Relaxed surfaces of Sc5Rh (C2/m)

Miller indices refer to the conventional cell with roughly a = 10.9 Å, b = 3.3 Å, c = 7.5 Å, beta = 111.7°. A slab's termination, or an adsorbate's site, needn't be the most stable one. Unless it was free, the lattice is the bulk crystal's, which may come from another functional.

A (100) slab (3 Rh and 15 Sc atoms), relaxed in PBEsol:
18
Lattice="3.3239 0 0 0 7.4989 0 0 0 28.5206" pbc="T T F"
Sc 0 3.405 7.587
Sc 0 0.147 7.672
Rh 1.662 1.733 8.983
Sc 1.662 5.509 9.317
Sc 0 3.294 10.574
Sc 0 0.224 10.787
Sc 1.662 5.31 12.548
Sc 1.662 2.203 12.867
Sc 0 0 14.26
Rh 0 3.749 14.26
Sc 1.662 5.296 15.654
Sc 1.662 2.189 15.973
Sc 0 7.275 17.733
Sc 0 4.205 17.947
Sc 1.662 1.99 19.203
Rh 1.662 5.766 19.537
Sc 0 7.352 20.848
Sc 0 4.094 20.934

A (001) slab (4 Rh and 20 Sc atoms), relaxed in PBEsol:
24
Lattice="3.3239 0 0 0 10.9528 0 0 0 28.88" pbc="T T F"
Sc 0 0.148 7.643
Sc 1.662 8.742 8.898
Sc 0 3.083 8.976
Sc 0 6 9.946
Sc 1.662 0.598 10.067
Rh 1.662 4.126 10.884
Rh 0 9.638 10.952
Sc 1.662 7.732 11.8
Sc 0 2.262 11.945
Sc 0 5.168 12.963
Sc 1.662 10.605 13.049
Sc 0 8.177 14.373
Sc 1.662 2.821 14.507
Sc 0 0.393 15.831
Sc 1.662 5.83 15.917
Sc 1.662 8.737 16.935
Sc 0 3.267 17.08
Rh 1.662 1.36 17.928
Rh 0 6.872 17.996
Sc 0 10.4 18.813
Sc 1.662 4.998 18.934
Sc 1.662 7.915 19.904
Sc 0 2.256 19.982
Sc 1.662 10.851 21.237

A (201) slab (4 Rh and 20 Sc atoms), relaxed in PBEsol with the first 9 atoms held:
24
Lattice="3.3239 0 0 -1.6619 10.7688 0 0 0 28.3089" pbc="T T F"
Rh 0 3.301 11.509
Sc 1.662 5.322 12.013
Sc 0 8.031 12.823
Sc 0 0 13.286
Sc 1.662 2.738 13.75
Sc 0 5.446 14.559
Rh 1.662 7.467 15.064
Sc 0 9.488 15.568
Sc 0 1.428 16.378
Sc 1.662 8.091 7.411
Sc 0 0.974 8.193
Rh 0 9.725 8.413
Sc 1.662 3.892 9.3
Sc 0 6.677 9.775
Sc 1.662 9.299 10.392
Sc 1.662 1.276 10.901
Sc 1.662 4.156 16.857
Sc 0 6.881 17.344
Sc 1.662 9.547 18.088
Rh 1.662 0.882 18.613
Sc 0 2.922 19.133
Sc 1.662 5.665 19.797
Sc 0 8.331 20.337
Sc 0 0.279 20.655
